Relaxed structures from a DFT study of Mn substituting for Si at the Σ11 (113)[1-10] symmetric tilt grain boundary in fluorite CoSi2

They can include metastable forms and reference structures, such as a clean host or a free molecule. Learned potentials proposed many of the starting structures, and made any amorphous part.

A periodic cell (Co60MnSi119, net moment 3.7 μB), relaxed in r2SCAN with the first 26 atoms held:
180
Lattice="9.3966 6.233 0 -5.638 6.233 0 0 0 24.167" pbc="T T T"
Si -1.751 3.025 0.036
Si 1.753 2.995 0.038
Si 3.632 9.229 0.038
Si 0.128 9.258 0.036
Si -3.774 4.719 1.103
Si 3.744 4.719 1.103
Si 0.012 4.784 1.135
Si 1.891 11.017 1.135
Si -1.89 6.442 1.382
Si 5.627 6.442 1.382
Si 0.009 0.153 1.489
Si 1.889 6.386 1.489
Si 1.903 6.186 22.574
Si 3.783 12.419 22.574
Si -1.891 6.326 22.694
Si 5.626 6.326 22.694
Co -0.003 2.228 22.853
Co 1.876 8.461 22.853
Si -3.765 4.527 23.04
Si 3.752 4.527 23.04
Si -0.001 4.692 23.037
Si 1.878 10.925 23.037
Co -3.831 6.83 24.094
Co 3.687 6.83 24.094
Co 0.06 6.886 24.142
Co 7.578 6.886 24.142
Co -1.873 4.109 2.031
Co 5.644 4.109 2.031
Co 1.87 4.045 2.054
Co 3.749 10.278 2.054
Si 1.882 1.766 2.288
Si -0.001 8.032 2.285
Si 3.762 7.999 2.288
Si 7.516 8.033 2.285
Si -0.013 3.491 3.289
Si 3.768 3.489 3.273
Si 1.867 9.724 3.289
Si 5.648 9.722 3.273
Co -0.003 1.214 3.481
Co -1.875 7.442 3.451
Co 1.876 7.447 3.481
Co 5.643 7.442 3.45
Si 1.877 5.193 4.047
Si 3.757 11.425 4.047
Si -1.877 5.199 4.053
Si 5.639 5.199 4.053
Si -3.753 6.879 4.72
Si -0.006 6.891 4.742
Si 3.764 6.878 4.719
Si 7.511 6.891 4.743
Co -3.757 4.628 5.247
Co 3.758 4.628 5.248
Co -0.002 4.636 5.26
Co 1.877 10.868 5.259
Si -1.874 8.554 5.544
Si 5.643 8.554 5.544
Si -0.005 2.329 5.552
Si 1.874 8.561 5.552
Si -1.882 4.06 6.439
Si 1.879 4.054 6.427
Si 5.634 4.058 6.436
Si 3.76 10.286 6.425
Co 1.88 1.744 6.723
Co 3.759 7.976 6.721
Co -0.002 7.994 6.762
Co 7.515 7.995 6.763
Si -3.765 5.734 7.243
Si 3.748 5.734 7.244
Si 0.008 5.738 7.252
Si 7.525 5.738 7.252
Si 0.003 1.189 7.947
Si 1.884 7.422 7.949
Si -1.885 7.424 7.952
Si 5.631 7.423 7.954
Co -1.882 5.187 8.5
Co 1.88 5.172 8.505
Co 5.63 5.185 8.492
Co 3.763 11.405 8.496
Si -1.887 2.895 8.739
Si 1.888 2.856 8.671
Si -0.007 9.13 8.738
Si 3.764 9.089 8.67
Si -3.678 4.599 9.694
Si -0.073 4.622 9.678
Si 3.839 4.595 9.695
Si 1.807 10.858 9.671
Co 0.029 2.338 9.987
Co -1.902 8.514 10.009
Co 5.611 8.519 10.007
Co 1.907 8.57 9.989
Si -0.021 0.06 10.474
Si 1.859 6.288 10.484
Si -1.87 6.152 10.602
Si 5.641 6.163 10.586
Co 1.88 4.003 10.763
Co 3.767 10.24 10.753
Si 1.878 1.553 10.947
Si 3.753 7.797 10.959
Si 0.012 7.95 10.957
Si 7.524 7.951 10.957
Co 7.587 5.665 11.919
Co -3.813 5.594 12.041
Co 0.065 5.633 11.992
Co 3.688 5.581 12.029
Si 0.105 3.24 12.115
Si 3.64 3.214 12.115
Si 1.987 9.462 12.115
Si 5.523 9.454 12.116
Si 1.858 1.456 13.213
Si 0.007 7.728 13.191
Si 3.757 7.663 13.224
Si 7.53 7.721 13.197
Si -1.874 6.026 13.453
Si 5.636 6.017 13.452
Si 1.866 6.06 13.553
Si 3.762 12.318 13.577
Co 0.006 2.2 14.137
Co 1.887 8.329 14.148
Co -1.893 8.357 14.109
Co 5.633 8.369 14.112
Mn 1.879 10.724 14.288
Si -3.748 4.436 14.373
Si 3.746 4.43 14.368
Si -0.005 4.474 14.365
Si 0.005 9.003 15.347
Si 1.89 2.742 15.376
Si -1.891 2.752 15.355
Si 3.749 9.007 15.361
Co -1.875 5.038 15.535
Co 1.875 5.014 15.567
Co 5.571 5.05 15.574
Co 3.817 11.279 15.607
Si 0.01 1.06 16.143
Si -1.875 7.287 16.139
Si 5.623 7.293 16.146
Si 1.878 7.265 16.151
Si -3.734 5.592 16.844
Si -0.005 5.599 16.81
Si 3.744 5.593 16.849
Si 7.508 5.589 16.771
Co 0.001 7.855 17.338
Co 7.515 7.852 17.337
Co 1.891 1.613 17.355
Co 3.749 7.854 17.354
Si -1.882 3.924 17.632
Si 1.883 3.914 17.645
Si 5.617 3.927 17.645
Si 3.776 10.155 17.655
Si 0.001 2.189 18.517
Si -1.871 8.423 18.533
Si 1.873 8.427 18.523
Si 5.638 8.421 18.528
Co -0.001 4.501 18.812
Co 1.877 10.738 18.802
Co -3.744 4.484 18.863
Co 3.749 4.486 18.866
Si -3.764 6.739 19.343
Si 0.005 6.745 19.333
Si 3.75 6.742 19.341
Si 7.523 6.744 19.329
Si -1.867 5.056 20.048
Si 1.869 5.057 20.044
Si 5.643 5.054 20.038
Si 3.755 11.285 20.033
Co -0.002 1.069 20.592
Co -1.876 7.292 20.595
Co 1.877 7.307 20.593
Co 5.641 7.29 20.591
Si 3.762 3.348 20.832
Si -0.007 3.385 20.761
Si 1.872 9.625 20.758
Si 5.646 9.579 20.831
Si 1.951 1.623 21.767
Si -0.079 7.881 21.786
Si 3.83 7.858 21.766
Si 7.438 7.878 21.785
Co 1.848 3.908 22.084
Co -1.853 3.96 22.099
Co 5.664 3.961 22.096
Co 3.729 10.142 22.08

A periodic cell (Co60MnSi119, net moment 3.8 μB), relaxed in r2SCAN with the first 26 atoms held:
180
Lattice="9.3966 6.233 0 -5.638 6.233 0 0 0 24.167" pbc="T T T"
Si -1.751 3.025 0.036
Si 1.753 2.995 0.038
Si 3.632 9.229 0.038
Si 0.128 9.258 0.036
Si -3.774 4.719 1.103
Si 3.744 4.719 1.103
Si 0.012 4.784 1.135
Si 1.891 11.017 1.135
Si -1.89 6.442 1.382
Si 5.627 6.442 1.382
Si 0.009 0.153 1.489
Si 1.889 6.386 1.489
Si 1.903 6.186 22.574
Si 3.783 12.419 22.574
Si -1.891 6.326 22.694
Si 5.626 6.326 22.694
Co -0.003 2.228 22.853
Co 1.876 8.461 22.853
Si -3.765 4.527 23.04
Si 3.752 4.527 23.04
Si -0.001 4.692 23.037
Si 1.878 10.925 23.037
Co -3.831 6.83 24.094
Co 3.687 6.83 24.094
Co 0.06 6.886 24.142
Co 7.578 6.886 24.142
Co -1.873 4.109 2.031
Co 5.645 4.109 2.031
Co 1.87 4.045 2.054
Co 3.749 10.278 2.054
Si 1.882 1.766 2.287
Si -0.001 8.032 2.285
Si 3.761 8 2.288
Si 7.516 8.032 2.285
Si -0.013 3.49 3.288
Si 3.768 3.489 3.273
Si 1.867 9.723 3.288
Si 5.647 9.722 3.274
Co -1.875 7.442 3.45
Co -0.004 1.213 3.481
Co 1.876 7.446 3.481
Co 5.642 7.442 3.451
Si 1.877 5.192 4.047
Si 3.757 11.425 4.046
Si -1.878 5.199 4.053
Si 5.64 5.199 4.054
Si -3.753 6.878 4.718
Si -0.007 6.89 4.741
Si 3.764 6.878 4.72
Si 7.511 6.89 4.743
Co -3.758 4.628 5.25
Co 3.759 4.627 5.248
Co -0.003 4.635 5.258
Co 1.879 10.868 5.258
Si -1.875 8.553 5.544
Si 5.643 8.553 5.545
Si -0.005 2.328 5.551
Si 1.874 8.561 5.551
Si -1.883 4.059 6.439
Si 1.878 4.051 6.424
Si 5.636 4.058 6.435
Si 3.759 10.286 6.428
Co 1.879 1.741 6.72
Co 3.758 7.975 6.722
Co -0.002 7.994 6.761
Co 7.517 7.994 6.763
Si -3.767 5.732 7.247
Si 0.006 5.738 7.25
Si 3.75 5.732 7.245
Si 7.528 5.737 7.25
Si 0.005 1.187 7.949
Si 1.882 7.421 7.949
Si -1.886 7.422 7.95
Si 5.631 7.422 7.952
Co -1.883 5.185 8.499
Co 1.876 5.171 8.497
Co 5.639 5.185 8.49
Co 3.761 11.403 8.508
Si -1.883 2.896 8.737
Si 1.886 2.853 8.669
Si -0.008 9.129 8.736
Si 3.764 9.086 8.671
Si -3.678 4.597 9.697
Si -0.074 4.618 9.676
Si 3.838 4.599 9.683
Si 1.805 10.854 9.677
Co 0.029 2.329 9.991
Co -1.906 8.514 10.004
Co 5.615 8.52 10.003
Co 1.902 8.571 9.989
Si -0.019 0.054 10.486
Si 1.855 6.292 10.479
Si -1.87 6.151 10.598
Si 5.653 6.162 10.586
Co 1.879 4.003 10.75
Co 3.758 10.23 10.764
Si 3.757 7.794 10.949
Si 7.524 7.945 10.949
Si 1.882 1.558 10.957
Si 0.002 7.951 10.957
Co 3.697 5.615 11.945
Co -3.829 5.579 12.035
Co 0.069 5.636 11.979
Co 7.597 5.642 11.99
Si 0.125 3.245 12.117
Si 3.65 3.197 12.114
Si 5.512 9.441 12.115
Si 1.996 9.481 12.12
Si 1.861 1.436 13.222
Si 0.026 7.729 13.192
Si 3.749 7.657 13.229
Si 7.529 7.748 13.181
Si -1.87 6.002 13.429
Si 5.67 6.02 13.457
Si 1.856 6.081 13.574
Si 3.747 12.316 13.561
Co 0.004 2.189 14.133
Co -1.883 8.262 14.122
Co 1.896 8.43 14.132
Co 5.633 8.365 14.113
Mn 3.76 4.473 14.281
Si -3.759 4.438 14.358
Si -0.014 4.465 14.375
Si 1.893 10.701 14.378
Si -0.027 9.006 15.348
Si -1.888 2.751 15.358
Si 1.912 2.77 15.36
Si 3.773 8.983 15.369
Co -1.894 5.03 15.531
Co 1.822 5.047 15.606
Co 5.697 5.055 15.578
Co 3.776 11.266 15.565
Si 0.011 1.061 16.131
Si 1.865 7.301 16.139
Si -1.883 7.27 16.162
Si 5.646 7.29 16.15
Si -3.751 5.588 16.835
Si -0.025 5.609 16.823
Si 3.764 5.575 16.794
Si 7.538 5.609 16.823
Co 3.759 7.844 17.346
Co -0.012 7.866 17.346
Co 7.528 7.861 17.342
Co 1.884 1.613 17.351
Si -1.886 3.928 17.634
Si 5.643 3.933 17.644
Si 3.768 10.149 17.639
Si 1.873 3.918 17.652
Si 0.007 2.198 18.522
Si -1.882 8.423 18.537
Si 1.879 8.427 18.517
Si 5.642 8.417 18.527
Co -0.011 4.505 18.822
Co 3.759 4.488 18.846
Co 1.893 10.735 18.82
Co -3.756 4.484 18.854
Si -3.766 6.741 19.341
Si 0.006 6.748 19.334
Si 3.75 6.74 19.334
Si 7.527 6.745 19.334
Si -1.877 5.057 20.048
Si 1.873 5.055 20.035
Si 5.648 5.053 20.037
Si 3.76 11.289 20.043
Co 0.001 1.071 20.594
Co -1.878 7.295 20.594
Co 1.88 7.303 20.593
Co 5.64 7.289 20.59
Si -0.01 3.388 20.765
Si 3.764 3.354 20.824
Si 1.874 9.619 20.764
Si 5.644 9.579 20.827
Si 1.951 1.625 21.769
Si -0.08 7.88 21.785
Si 3.831 7.857 21.766
Si 7.438 7.878 21.783
Co 1.85 3.91 22.081
Co -1.855 3.959 22.099
Co 5.663 3.961 22.096
Co 3.73 10.141 22.084

A periodic cell (Co60MnSi119, net moment 3.9 μB), relaxed in r2SCAN with the first 26 atoms held:
180
Lattice="9.3966 6.233 0 -5.638 6.233 0 0 0 24.167" pbc="T T T"
Si -1.751 3.025 0.036
Si 1.753 2.995 0.038
Si 3.632 9.229 0.038
Si 0.128 9.258 0.036
Si -3.774 4.719 1.103
Si 3.744 4.719 1.103
Si 0.012 4.784 1.135
Si 1.891 11.017 1.135
Si -1.89 6.442 1.382
Si 5.627 6.442 1.382
Si 0.009 0.153 1.489
Si 1.889 6.386 1.489
Si 1.903 6.186 22.574
Si 3.783 12.419 22.574
Si -1.891 6.326 22.694
Si 5.626 6.326 22.694
Co -0.003 2.228 22.853
Co 1.876 8.461 22.853
Si -3.765 4.527 23.04
Si 3.752 4.527 23.04
Si -0.001 4.692 23.037
Si 1.878 10.925 23.037
Co -3.831 6.83 24.094
Co 3.687 6.83 24.094
Co 0.06 6.886 24.142
Co 7.578 6.886 24.142
Co -1.873 4.112 2.033
Co 5.645 4.112 2.034
Co 1.87 4.049 2.056
Co 3.749 10.28 2.055
Si 1.883 1.769 2.288
Si 0 8.035 2.285
Si 3.762 8.001 2.285
Si 7.516 8.035 2.285
Si -0.012 3.5 3.295
Si 3.768 3.497 3.279
Si 1.868 9.731 3.293
Si 5.648 9.731 3.279
Co -0.003 1.22 3.48
Co -1.873 7.447 3.45
Co 5.641 7.448 3.45
Co 1.878 7.451 3.48
Si 3.759 11.433 4.046
Si -1.877 5.206 4.056
Si 1.878 5.197 4.052
Si 5.641 5.206 4.056
Si -3.752 6.892 4.722
Si -0.004 6.899 4.742
Si 3.765 6.888 4.724
Si 7.511 6.902 4.743
Co -3.758 4.644 5.255
Co -0.002 4.647 5.269
Co 3.76 4.638 5.257
Co 1.882 10.88 5.264
Si -1.873 8.564 5.545
Si 1.88 8.572 5.549
Si 5.642 8.567 5.542
Si -0.004 2.34 5.552
Si -1.884 4.081 6.449
Si 1.879 4.068 6.442
Si 5.64 4.077 6.442
Si 3.762 10.307 6.438
Co 1.878 1.761 6.72
Co 3.76 7.994 6.724
Co 0.006 8.009 6.753
Co 7.515 8.012 6.755
Si 3.754 5.749 7.253
Si -3.771 5.754 7.253
Si 0.003 5.755 7.261
Si 7.54 5.757 7.254
Si 1.885 7.438 7.948
Si 5.635 7.442 7.948
Si -1.88 7.451 7.95
Si 0.001 1.209 7.955
Co -1.899 5.213 8.511
Co 1.876 5.195 8.514
Co 5.655 5.212 8.498
Co 3.771 11.424 8.527
Si -1.905 2.916 8.734
Si 1.883 2.861 8.696
Si 3.77 9.103 8.675
Si 0.024 9.152 8.725
Si -3.678 4.608 9.728
Si 3.848 4.63 9.686
Si -0.092 4.654 9.695
Si 1.818 10.875 9.694
Co -0.031 2.378 9.963
Co 5.607 8.515 10.009
Co -1.835 8.584 9.963
Co 1.92 8.573 9.993
Si 0.017 0.069 10.545
Si 1.853 6.309 10.496
Si -1.884 6.182 10.63
Si 5.652 6.16 10.609
Co 1.879 4.042 10.765
Co 3.762 10.233 10.771
Si 7.514 7.947 10.948
Mn 1.892 1.578 11.004
Si 3.763 7.791 10.954
Si 0.018 7.973 10.952
Co 7.581 5.638 12.012
Co 0.061 5.657 12.014
Si 0.16 3.234 12.109
Si 3.605 3.218 12.101
Co -3.832 5.53 12.142
Co 3.703 5.606 12.053
Si 5.531 9.423 12.127
Si 1.992 9.481 12.121
Si 1.858 1.41 13.236
Si 3.746 7.69 13.222
Si 7.537 7.746 13.185
Si -0.001 7.752 13.184
Si -1.866 6.012 13.468
Si 5.647 6.023 13.459
Si 1.864 6.086 13.563
Si 3.732 12.299 13.581
Co 0.007 2.184 14.148
Co 5.633 8.338 14.124
Co -1.896 8.356 14.12
Co 1.882 8.421 14.134
Si 3.752 4.436 14.348
Si -3.762 4.425 14.371
Si 0.001 4.466 14.356
Si 1.87 10.699 14.379
Si -1.895 2.741 15.361
Si 1.889 2.742 15.369
Si -0.014 8.976 15.358
Si 3.769 8.973 15.374
Co -1.879 5.017 15.54
Co 5.623 5.021 15.532
Co 1.881 5.023 15.56
Co 3.753 11.246 15.578
Si 0.001 1.036 16.138
Si -1.884 7.264 16.139
Si 1.878 7.277 16.131
Si 5.633 7.263 16.148
Si -3.753 5.574 16.822
Si -0.004 5.588 16.804
Si 3.759 5.575 16.827
Si 7.503 5.585 16.807
Co 1.881 1.599 17.346
Co -0.004 7.84 17.334
Co 3.757 7.832 17.348
Co 7.515 7.837 17.337
Si -1.886 3.912 17.635
Si 1.883 3.908 17.635
Si 5.629 3.914 17.631
Si 3.76 10.137 17.645
Si 0 2.183 18.514
Si -1.878 8.41 18.526
Si 1.876 8.415 18.515
Si 5.639 8.41 18.527
Co -3.758 4.477 18.85
Co 0.001 4.493 18.809
Co 1.874 10.725 18.811
Co 3.758 4.475 18.85
Si -3.768 6.732 19.339
Si 0.006 6.736 19.332
Si 3.749 6.731 19.34
Si 7.524 6.736 19.334
Si -1.872 5.048 20.038
Si 1.874 5.048 20.035
Si 5.641 5.048 20.041
Si 3.751 11.281 20.035
Co -0.002 1.066 20.591
Co -1.877 7.286 20.59
Co 1.878 7.298 20.592
Co 5.64 7.287 20.59
Si 3.764 3.343 20.826
Si -0.007 3.382 20.76
Si 1.871 9.615 20.761
Si 5.643 9.578 20.826
Si 1.95 1.622 21.764
Si -0.079 7.877 21.782
Si 3.829 7.855 21.765
Si 7.437 7.877 21.783
Co 1.85 3.908 22.081
Co -1.854 3.958 22.096
Co 5.662 3.958 22.097
Co 3.729 10.14 22.081

A periodic cell (Co60MnSi119, net moment 5.6 μB), relaxed in r2SCAN with the first 26 atoms held:
180
Lattice="9.3966 6.233 0 -5.638 6.233 0 0 0 24.167" pbc="T T T"
Si -1.751 3.025 0.036
Si 1.753 2.995 0.038
Si 3.632 9.229 0.038
Si 0.128 9.258 0.036
Si -3.774 4.719 1.103
Si 3.744 4.719 1.103
Si 0.012 4.784 1.135
Si 1.891 11.017 1.135
Si -1.89 6.442 1.382
Si 5.627 6.442 1.382
Si 0.009 0.153 1.489
Si 1.889 6.386 1.489
Si 1.903 6.186 22.574
Si 3.783 12.419 22.574
Si -1.891 6.326 22.694
Si 5.626 6.326 22.694
Co -0.003 2.228 22.853
Co 1.876 8.461 22.853
Si -3.765 4.527 23.04
Si 3.752 4.527 23.04
Si -0.001 4.692 23.037
Si 1.878 10.925 23.037
Co -3.831 6.83 24.094
Co 3.687 6.83 24.094
Co 0.06 6.886 24.142
Co 7.578 6.886 24.142
Co -1.873 4.11 2.03
Co 5.645 4.11 2.031
Co 1.869 4.044 2.053
Co 3.749 10.279 2.056
Si 1.879 1.765 2.283
Si -0.003 8.033 2.284
Si 3.764 8 2.286
Si 7.518 8.032 2.283
Si -0.013 3.49 3.288
Si 3.767 3.489 3.271
Si 1.867 9.728 3.291
Si 5.648 9.724 3.275
Co -1.88 7.441 3.444
Co 5.646 7.442 3.447
Co -0.003 1.213 3.481
Co 1.877 7.449 3.477
Si 1.877 5.192 4.043
Si -1.88 5.199 4.053
Si 5.642 5.199 4.053
Si 3.756 11.425 4.05
Si -3.755 6.878 4.718
Si -0.01 6.888 4.726
Si 3.767 6.876 4.707
Si 7.512 6.892 4.746
Co 3.76 4.628 5.246
Co -3.757 4.63 5.255
Co -0.004 4.635 5.257
Co 1.877 10.873 5.267
Si -1.885 8.554 5.534
Si 1.872 8.564 5.545
Si 5.649 8.555 5.538
Si -0.006 2.327 5.552
Si 1.879 4.048 6.42
Si -1.881 4.066 6.443
Si 5.634 4.064 6.441
Si 3.759 10.29 6.432
Co 1.877 1.739 6.723
Co -0.017 7.991 6.735
Co 3.768 7.971 6.699
Co 7.516 8 6.763
Si 0.006 5.736 7.249
Si 3.757 5.73 7.244
Si -3.772 5.733 7.254
Si 7.521 5.739 7.267
Si 1.88 7.397 7.884
Si -0.001 1.192 7.955
Si -1.886 7.429 7.953
Si 5.633 7.428 7.953
Co -1.88 5.196 8.51
Co 1.885 5.155 8.495
Co 5.636 5.195 8.515
Co 3.75 11.411 8.518
Si 1.892 2.85 8.671
Si -1.883 2.9 8.738
Si -0.023 9.129 8.713
Si 3.772 9.093 8.652
Si -3.683 4.61 9.691
Si -0.07 4.627 9.679
Si 3.845 4.598 9.706
Si 1.791 10.829 9.746
Co 1.891 8.507 9.852
Co 0.034 2.35 9.988
Co -1.904 8.518 10.019
Co 5.612 8.532 9.997
Si -0.029 0.065 10.502
Si 1.863 6.285 10.479
Si -1.863 6.158 10.617
Si 5.631 6.193 10.611
Co 1.885 4.017 10.764
Co 3.789 10.228 10.769
Si 3.715 7.834 10.938
Si 0.026 7.917 10.924
Si 7.523 7.973 10.947
Si 1.876 1.556 10.951
Co 0.074 5.652 12.015
Co 7.576 5.796 11.989
Si 3.626 3.248 12.115
Si 0.109 3.25 12.118
Co -3.785 5.61 12.057
Co 3.682 5.646 12.058
Mn 1.758 9.495 12.096
Si 5.598 9.475 12.113
Si 1.867 1.477 13.22
Si 0.055 7.779 13.194
Si 3.709 7.777 13.224
Si 7.527 7.804 13.197
Si -1.854 6.059 13.465
Si 5.634 6.078 13.469
Si 1.875 6.104 13.591
Si 3.74 12.33 13.552
Co 0.014 2.214 14.147
Co -1.876 8.39 14.1
Co 5.623 8.402 14.124
Co 1.878 8.372 14.279
Si -3.761 4.478 14.36
Si 0.004 4.494 14.367
Si 3.767 4.469 14.36
Si 1.876 10.693 14.35
Si -1.888 2.768 15.366
Si 1.901 2.753 15.379
Si -0.032 9.001 15.387
Si 3.776 8.999 15.403
Co -1.879 5.051 15.531
Co 5.628 5.057 15.542
Co 1.888 5.021 15.58
Co 3.76 11.281 15.567
Si 0.001 1.063 16.135
Si -1.88 7.293 16.133
Si 5.635 7.297 16.141
Si 1.881 7.259 16.207
Si -3.752 5.592 16.826
Si -0.007 5.599 16.811
Si 3.768 5.59 16.841
Si 7.51 5.606 16.797
Co 1.884 1.611 17.349
Co 7.518 7.859 17.339
Co 3.769 7.844 17.375
Co -0.014 7.851 17.361
Si -1.884 3.934 17.633
Si 5.629 3.932 17.64
Si 3.767 10.16 17.644
Si 1.885 3.915 17.65
Si 0.002 2.191 18.517
Si -1.884 8.42 18.539
Si 1.877 8.429 18.528
Si 5.648 8.422 18.537
Co -0.002 4.503 18.814
Co 1.88 10.741 18.806
Co -3.753 4.488 18.852
Co 3.759 4.486 18.861
Si -3.765 6.741 19.341
Si 0.004 6.743 19.348
Si 7.526 6.747 19.333
Si 3.754 6.738 19.356
Si -1.873 5.056 20.044
Si 1.872 5.055 20.043
Si 5.647 5.056 20.043
Si 3.754 11.289 20.036
Co 0.001 1.071 20.593
Co -1.879 7.292 20.598
Co 1.878 7.305 20.596
Co 5.644 7.293 20.597
Si 3.764 3.349 20.83
Si -0.007 3.387 20.762
Si 1.872 9.624 20.76
Si 5.645 9.583 20.827
Si 1.95 1.624 21.77
Si -0.081 7.88 21.788
Si 3.832 7.859 21.769
Si 7.44 7.879 21.787
Co 1.849 3.908 22.084
Co -1.854 3.961 22.098
Co 5.663 3.961 22.097
Co 3.729 10.143 22.08

A periodic cell (Co60MnSi119, net moment 4.5 μB), relaxed in r2SCAN with the first 26 atoms held:
180
Lattice="9.3966 6.233 0 -5.638 6.233 0 0 0 24.167" pbc="T T T"
Si -1.751 3.025 0.036
Si 1.753 2.995 0.038
Si 3.632 9.229 0.038
Si 0.128 9.258 0.036
Si -3.774 4.719 1.103
Si 3.744 4.719 1.103
Si 0.012 4.784 1.135
Si 1.891 11.017 1.135
Si -1.89 6.442 1.382
Si 5.627 6.442 1.382
Si 0.009 0.153 1.489
Si 1.889 6.386 1.489
Si 1.903 6.186 22.574
Si 3.783 12.419 22.574
Si -1.891 6.326 22.694
Si 5.626 6.326 22.694
Co -0.003 2.228 22.853
Co 1.876 8.461 22.853
Si -3.765 4.527 23.04
Si 3.752 4.527 23.04
Si -0.001 4.692 23.037
Si 1.878 10.925 23.037
Co -3.831 6.83 24.094
Co 3.687 6.83 24.094
Co 0.06 6.886 24.142
Co 7.578 6.886 24.142
Co -1.873 4.11 2.03
Co 5.644 4.111 2.032
Co 1.87 4.047 2.054
Co 3.749 10.279 2.054
Si 1.883 1.768 2.287
Si -0.001 8.034 2.284
Si 3.762 8.001 2.287
Si 7.516 8.034 2.284
Si -0.013 3.494 3.288
Si 3.769 3.495 3.276
Si 1.867 9.728 3.291
Si 5.648 9.724 3.272
Co 5.642 7.444 3.449
Co -0.003 1.217 3.479
Co -1.874 7.447 3.45
Co 1.876 7.451 3.48
Si -1.877 5.205 4.049
Si 1.878 5.198 4.046
Si 3.757 11.429 4.045
Si 5.64 5.203 4.054
Si -3.752 6.884 4.719
Si -0.005 6.899 4.746
Si 3.764 6.884 4.719
Si 7.512 6.896 4.741
Co -3.755 4.633 5.244
Co -0.003 4.643 5.255
Co 3.76 4.636 5.251
Co 1.878 10.875 5.261
Si -0.002 2.335 5.549
Si -1.872 8.562 5.543
Si 5.644 8.56 5.543
Si 1.874 8.568 5.551
Si -1.881 4.068 6.436
Si 1.877 4.064 6.423
Si 5.636 4.075 6.444
Si 3.762 10.291 6.421
Co 1.883 1.754 6.719
Co 3.759 7.983 6.719
Co -0.002 8.01 6.766
Co 7.517 8.003 6.757
Si -3.759 5.744 7.235
Si 3.75 5.742 7.25
Si 0.003 5.752 7.244
Si 7.526 5.746 7.255
Si 0.005 1.198 7.941
Si 5.634 7.436 7.95
Si -1.884 7.438 7.956
Si 1.884 7.438 7.952
Co -1.882 5.201 8.495
Co 1.869 5.186 8.496
Co 5.634 5.206 8.509
Co 3.775 11.411 8.489
Si -1.886 2.904 8.735
Si 1.89 2.87 8.662
Si 3.77 9.095 8.668
Si -0.009 9.15 8.741
Si -3.668 4.601 9.694
Si -0.081 4.636 9.677
Si 3.824 4.62 9.687
Si 1.821 10.879 9.668
Co 0.03 2.352 9.973
Co -1.902 8.536 10.011
Co 5.619 8.52 10.004
Co 1.903 8.598 9.986
Si 0 0.073 10.45
Si 1.84 6.311 10.468
Si 5.65 6.148 10.649
Si -1.869 6.173 10.597
Co 1.86 4 10.745
Co 3.782 10.233 10.745
Si 1.877 1.572 10.945
Si 3.753 7.801 10.95
Si 0.01 7.975 10.959
Si 7.536 7.958 10.952
Co 7.704 5.662 11.92
Co -3.814 5.614 12.034
Co 0.055 5.645 11.998
Co 3.569 5.615 11.962
Si 0.093 3.249 12.11
Si 3.618 3.244 12.122
Si 2.035 9.492 12.13
Si 5.525 9.463 12.112
Si 1.861 1.473 13.213
Si 3.775 7.665 13.239
Si 7.503 7.729 13.2
Si 0.017 7.763 13.19
Mn 5.649 5.951 13.364
Si -1.868 6.047 13.452
Si 1.856 6.095 13.573
Si 3.75 12.334 13.571
Co 0.002 2.201 14.134
Co -1.891 8.364 14.114
Co 1.901 8.414 14.144
Co 5.633 8.471 14.131
Si -3.758 4.495 14.358
Si -0.006 4.481 14.368
Si 3.774 4.455 14.384
Si 1.862 10.706 14.402
Si -1.884 2.773 15.36
Si 1.89 2.756 15.373
Si -0.007 8.975 15.37
Si 3.764 9.004 15.378
Co -1.88 5.056 15.534
Co 1.879 5.027 15.569
Co 5.629 5.001 15.628
Co 3.76 11.281 15.573
Si 0.001 1.064 16.134
Si -1.88 7.29 16.144
Si 1.881 7.28 16.138
Si 5.635 7.276 16.093
Si -3.752 5.59 16.831
Si -0.004 5.594 16.81
Si 7.514 5.603 16.83
Si 3.757 5.584 16.853
Co 1.88 1.612 17.348
Co 0 7.837 17.347
Co 3.76 7.843 17.342
Co 7.515 7.855 17.331
Si -1.886 3.929 17.628
Si 1.883 3.917 17.644
Si 3.764 10.153 17.642
Si 5.63 3.908 17.665
Si -0.003 2.189 18.515
Si -1.877 8.415 18.532
Si 1.882 8.42 18.518
Si 5.639 8.414 18.518
Co -0.004 4.497 18.812
Co 1.885 10.728 18.825
Co -3.755 4.481 18.852
Co 3.752 4.477 18.87
Si -3.766 6.738 19.338
Si 0.007 6.738 19.341
Si 3.752 6.736 19.336
Si 7.523 6.742 19.328
Si -1.874 5.051 20.041
Si 1.869 5.051 20.042
Si 5.645 5.051 20.043
Si 3.758 11.285 20.04
Co -0.001 1.069 20.59
Co -1.877 7.288 20.594
Co 1.88 7.3 20.593
Co 5.641 7.29 20.59
Si 3.762 3.342 20.834
Si -0.008 3.384 20.762
Si 1.873 9.615 20.767
Si 5.644 9.579 20.824
Si 1.95 1.622 21.767
Si -0.079 7.877 21.786
Si 3.831 7.856 21.766
Si 7.438 7.878 21.783
Co 1.849 3.907 22.085
Co -1.854 3.96 22.097
Co 5.662 3.959 22.098
Co 3.73 10.141 22.083
